Relaxed structures: R-3m CdCN2(01-12) on P42/mnm MgF2(101)

4 cells of CdCN2(01-12) on 3 of MgF2(101), with [01-1-1] along [10-1]; the film is strained by +4.2% and −2.6% in the plane and −1.8% along its normal. The learned potential PET-MAD placed the film on the substrate, for up to three pairs of terminations. DFT then relaxed up to 6 Å on each side of the interface, with the rest of the substrate held and the rest of the film rigid, and the same atoms of each slab alone.

The interface (28 C, 28 Cd, 96 F, 48 Mg and 56 N atoms), relaxed in r2SCAN+rVV10:
256
Lattice="0 5.495 0 -13.759 0 0 0 0 51.84" pbc="T T F"
F -12.851 2.258 6.781
F -8.264 2.258 6.781
F -3.678 2.258 6.781
F -12.378 5.004 6.779
F -7.792 5.004 6.779
F -3.205 5.004 6.779
Mg -13.629 0.723 7.568
Mg -9.043 0.723 7.568
Mg -4.457 0.723 7.568
Mg -11.597 3.471 7.567
Mg -7.01 3.471 7.567
Mg -2.424 3.471 7.567
F -10.572 1.837 8.234
F -5.986 1.837 8.234
F -1.399 1.837 8.234
F -10.069 4.585 8.236
F -5.483 4.585 8.236
F -0.896 4.585 8.236
F -12.857 0.598 9.358
F -8.271 0.598 9.358
F -3.684 0.598 9.358
F -12.369 3.345 9.358
F -7.782 3.345 9.358
F -3.196 3.345 9.358
Mg -11.445 1.75 10.068
Mg -6.859 1.75 10.068
Mg -2.273 1.75 10.068
Mg -9.193 4.497 10.069
Mg -4.607 4.497 10.069
Mg -0.021 4.497 10.069
F -10.568 0.156 10.833
F -5.982 0.156 10.833
F -1.395 0.156 10.833
F -10.07 2.903 10.833
F -5.484 2.903 10.833
F -0.897 2.903 10.833
F -12.371 1.682 11.844
F -7.784 1.682 11.844
F -3.198 1.682 11.844
F -12.854 4.429 11.844
F -8.268 4.429 11.844
F -3.681 4.429 11.844
Mg -11.466 0.093 12.608
Mg -6.88 0.093 12.608
Mg -2.293 0.093 12.608
Mg -9.173 2.84 12.608
Mg -4.586 2.84 12.608
Mg 0 2.84 12.608
F -10.078 1.252 13.373
F -5.491 1.252 13.373
F -0.905 1.252 13.373
F -10.561 3.999 13.373
F -5.975 3.999 13.373
F -1.388 3.999 13.373
F -12.371 0.015 14.37
F -7.784 0.015 14.37
F -3.198 0.015 14.37
F -12.854 2.762 14.37
F -8.268 2.762 14.37
F -3.681 2.762 14.37
Mg -9.173 1.173 15.134
Mg -4.586 1.173 15.134
Mg 0 1.173 15.134
Mg -11.466 3.921 15.134
Mg -6.88 3.921 15.134
Mg -2.293 3.921 15.134
F -10.561 2.332 15.899
F -5.975 2.332 15.899
F -1.388 2.332 15.899
F -10.078 5.08 15.899
F -5.491 5.08 15.899
F -0.905 5.08 15.899
F -12.854 1.095 16.896
F -8.268 1.095 16.896
F -3.681 1.095 16.896
F -12.371 3.842 16.896
F -7.784 3.842 16.896
F -3.198 3.842 16.896
Mg -11.466 2.254 17.661
Mg -6.88 2.254 17.661
Mg -2.293 2.254 17.661
Mg -9.173 5.001 17.661
Mg -4.586 5.001 17.661
Mg 0 5.001 17.661
F -10.561 0.665 18.425
F -5.975 0.665 18.425
F -1.388 0.665 18.425
F -10.078 3.413 18.425
F -5.491 3.413 18.425
F -0.905 3.413 18.425
F -12.371 2.175 19.422
F -7.784 2.175 19.422
F -3.198 2.175 19.422
F -12.854 4.923 19.422
F -8.268 4.923 19.422
F -3.681 4.923 19.422
Mg -11.466 0.587 20.187
Mg -6.88 0.587 20.187
Mg -2.293 0.587 20.187
Mg -9.173 3.334 20.187
Mg -4.586 3.334 20.187
Mg 0 3.334 20.187
F -5.485 1.742 20.949
F -0.892 1.741 20.947
F -10.575 4.481 20.949
F -1.406 4.473 20.925
F -10.046 1.729 20.963
F -6.006 4.468 20.957
F -12.349 0.538 21.967
F -7.762 0.521 21.997
F -3.185 0.516 21.958
F -12.871 3.284 21.963
F -8.29 3.284 21.988
F -3.702 3.278 21.958
Mg -4.579 1.696 22.72
Mg 0.001 1.693 22.73
Mg -11.472 4.422 22.721
Mg -2.273 4.385 22.703
Mg -9.123 1.686 22.767
Mg -6.892 4.394 22.776
F -5.468 0.07 23.392
F -0.863 0.057 23.374
F -10.578 2.802 23.447
F -10.057 0.086 23.451
F -6.03 2.775 23.514
F -1.408 2.793 23.492
F -12.867 1.565 24.545
F -3.661 1.6 24.503
F -12.359 4.327 24.525
F -3.099 4.382 24.488
F -7.736 4.367 24.645
F -8.279 1.588 24.7
Mg -4.575 5.436 25.084
Mg -0.106 5.419 25.144
Mg -11.409 2.696 25.231
Mg -9.312 5.44 25.233
Mg -2.302 2.753 25.39
Mg -6.729 2.74 25.453
F -10.118 3.898 25.905
F -5.262 3.901 25.851
F -0.927 3.95 25.933
F -5.76 1.107 26.021
F -1.372 1.126 25.96
F -10.664 1.118 26.056
N -3.132 2.752 27.577
N -6.9 2.866 27.719
N -13.312 2.642 28.026
C -3.172 3.914 28
Cd -1.377 1.172 28.247
Cd -4.908 1.301 28.171
C -6.769 4.002 28.172
C -13.357 3.833 28.277
Cd -11.675 1.131 28.397
N -3.205 5.077 28.407
Cd -8.315 1.276 28.509
N -10.036 2.729 28.505
N -13.414 5.048 28.541
C -9.984 3.929 28.567
N -6.617 5.142 28.615
N -9.938 5.17 28.698
N -4.839 1.397 30.485
N -1.475 1.327 30.568
N -11.789 1.302 30.779
N -8.22 1.343 30.821
C -4.834 2.543 30.933
Cd -3.149 5.255 30.93
C -1.463 2.493 30.965
Cd -13.47 5.222 30.976
Cd -6.547 5.257 31.004
C -11.773 2.484 31.098
C -8.244 2.529 31.129
Cd -10.024 5.274 31.058
N -11.753 3.671 31.422
N -8.271 3.717 31.435
N -4.832 3.688 31.379
N -1.449 3.655 31.362
N -13.456 5.471 33.334
N -10.017 5.471 33.334
N -6.577 5.471 33.334
N -3.137 5.471 33.334
C -13.457 1.129 33.77
C -10.017 1.129 33.77
C -6.577 1.129 33.77
C -3.137 1.129 33.77
Cd -11.736 3.877 33.77
Cd -8.296 3.877 33.77
Cd -4.856 3.877 33.77
Cd -1.417 3.877 33.77
N -13.456 2.282 34.205
N -10.016 2.282 34.205
N -6.576 2.282 34.205
N -3.137 2.282 34.205
N -11.737 4.238 36.105
N -8.297 4.238 36.105
N -4.857 4.238 36.105
N -1.417 4.238 36.105
Cd -13.456 2.643 36.541
Cd -10.016 2.643 36.541
Cd -6.576 2.643 36.541
Cd -3.136 2.643 36.541
C -11.737 5.391 36.54
C -8.297 5.391 36.54
C -4.857 5.391 36.54
C -1.417 5.391 36.54
N -11.736 1.049 36.976
N -8.296 1.049 36.976
N -4.856 1.049 36.976
N -1.417 1.049 36.976
N -13.456 3.004 38.875
N -10.017 3.004 38.875
N -6.577 3.004 38.875
N -3.137 3.004 38.875
Cd -11.736 1.41 39.311
Cd -8.296 1.41 39.311
Cd -4.856 1.41 39.311
Cd -1.417 1.41 39.311
C -13.457 4.157 39.311
C -10.017 4.157 39.311
C -6.577 4.157 39.311
C -3.137 4.157 39.311
N -13.456 5.31 39.746
N -10.016 5.31 39.746
N -6.576 5.31 39.746
N -3.137 5.31 39.746
N -11.736 1.61 41.679
N -8.296 1.61 41.679
N -4.856 1.61 41.679
N -1.416 1.61 41.679
C -11.737 2.788 42.026
C -8.298 2.788 42.026
C -4.858 2.788 42.026
C -1.418 2.788 42.026
Cd -13.457 0.048 42.103
Cd -10.017 0.048 42.103
Cd -6.578 0.048 42.103
Cd -3.138 0.048 42.103
N -11.737 3.964 42.366
N -8.297 3.964 42.366
N -4.857 3.964 42.366
N -1.417 3.964 42.366
N -13.455 0.126 44.551
N -10.015 0.126 44.551
N -6.575 0.126 44.551
N -3.135 0.126 44.551
Cd -11.733 4.027 44.733
Cd -8.293 4.027 44.733
Cd -4.854 4.027 44.733
Cd -1.414 4.027 44.733
C -13.453 1.341 44.819
C -10.014 1.341 44.819
C -6.574 1.341 44.819
C -3.134 1.341 44.819
N -13.453 2.536 45.05
N -10.013 2.536 45.05
N -6.574 2.536 45.05
N -3.134 2.536 45.05

The strained slab of R-3m CdCN2(01-12) alone (28 C, 28 Cd and 56 N atoms), relaxed in r2SCAN+rVV10:
112
Lattice="0 5.495 0 -13.759 0 0 0 0 30.24" pbc="T T F"
N -13.459 2.757 6.601
N -10.019 2.757 6.601
N -6.579 2.757 6.601
N -3.14 2.757 6.601
C -13.459 3.949 6.848
C -10.019 3.949 6.848
C -6.579 3.949 6.848
C -3.139 3.949 6.848
Cd -11.739 1.268 6.944
Cd -8.299 1.268 6.944
Cd -4.859 1.268 6.944
Cd -1.42 1.268 6.944
N -13.458 5.162 7.132
N -10.019 5.162 7.132
N -6.579 5.162 7.132
N -3.139 5.162 7.132
N -11.738 1.344 9.277
N -8.298 1.344 9.277
N -4.858 1.344 9.277
N -1.419 1.344 9.277
C -11.738 2.52 9.629
C -8.298 2.52 9.629
C -4.858 2.52 9.629
C -1.419 2.52 9.629
Cd -13.458 5.259 9.57
Cd -10.018 5.259 9.57
Cd -6.578 5.259 9.57
Cd -3.139 5.259 9.57
N -11.738 3.697 9.979
N -8.298 3.697 9.979
N -4.858 3.697 9.979
N -1.419 3.697 9.979
N -13.456 5.482 11.915
N -10.017 5.482 11.915
N -6.577 5.482 11.915
N -3.137 5.482 11.915
C -13.456 1.14 12.35
C -10.017 1.14 12.35
C -6.577 1.14 12.35
C -3.137 1.14 12.35
Cd -11.736 3.888 12.35
Cd -8.296 3.888 12.35
Cd -4.856 3.888 12.35
Cd -1.416 3.888 12.35
N -13.456 2.293 12.785
N -10.016 2.293 12.785
N -6.576 2.293 12.785
N -3.136 2.293 12.785
N -11.736 4.249 14.685
N -8.297 4.249 14.685
N -4.857 4.249 14.685
N -1.417 4.249 14.685
Cd -13.455 2.654 15.121
Cd -10.016 2.654 15.121
Cd -6.576 2.654 15.121
Cd -3.136 2.654 15.121
C -11.737 5.402 15.12
C -8.297 5.402 15.12
C -4.857 5.402 15.12
C -1.417 5.402 15.12
N -11.736 1.06 15.556
N -8.296 1.06 15.556
N -4.856 1.06 15.556
N -1.417 1.06 15.556
N -13.456 3.015 17.455
N -10.017 3.015 17.455
N -6.577 3.015 17.455
N -3.137 3.015 17.455
Cd -11.736 1.421 17.891
Cd -8.296 1.421 17.891
Cd -4.856 1.421 17.891
Cd -1.416 1.421 17.891
C -13.456 4.168 17.891
C -10.017 4.168 17.891
C -6.577 4.168 17.891
C -3.137 4.168 17.891
N -13.456 5.321 18.326
N -10.016 5.321 18.326
N -6.576 5.321 18.326
N -3.136 5.321 18.326
N -11.735 1.621 20.259
N -8.296 1.621 20.259
N -4.856 1.621 20.259
N -1.416 1.621 20.259
C -11.737 2.799 20.606
C -8.297 2.799 20.606
C -4.858 2.799 20.606
C -1.418 2.799 20.606
Cd -13.457 0.059 20.683
Cd -10.017 0.059 20.683
Cd -6.577 0.059 20.683
Cd -3.138 0.059 20.683
N -11.737 3.976 20.946
N -8.297 3.976 20.946
N -4.857 3.976 20.946
N -1.417 3.976 20.946
N -13.454 0.138 23.131
N -10.015 0.138 23.131
N -6.575 0.138 23.131
N -3.135 0.138 23.131
Cd -11.733 4.038 23.313
Cd -8.293 4.038 23.313
Cd -4.853 4.038 23.313
Cd -1.413 4.038 23.313
C -13.453 1.352 23.399
C -10.013 1.352 23.399
C -6.574 1.352 23.399
C -3.134 1.352 23.399
N -13.453 2.547 23.63
N -10.013 2.547 23.63
N -6.574 2.547 23.63
N -3.134 2.547 23.63
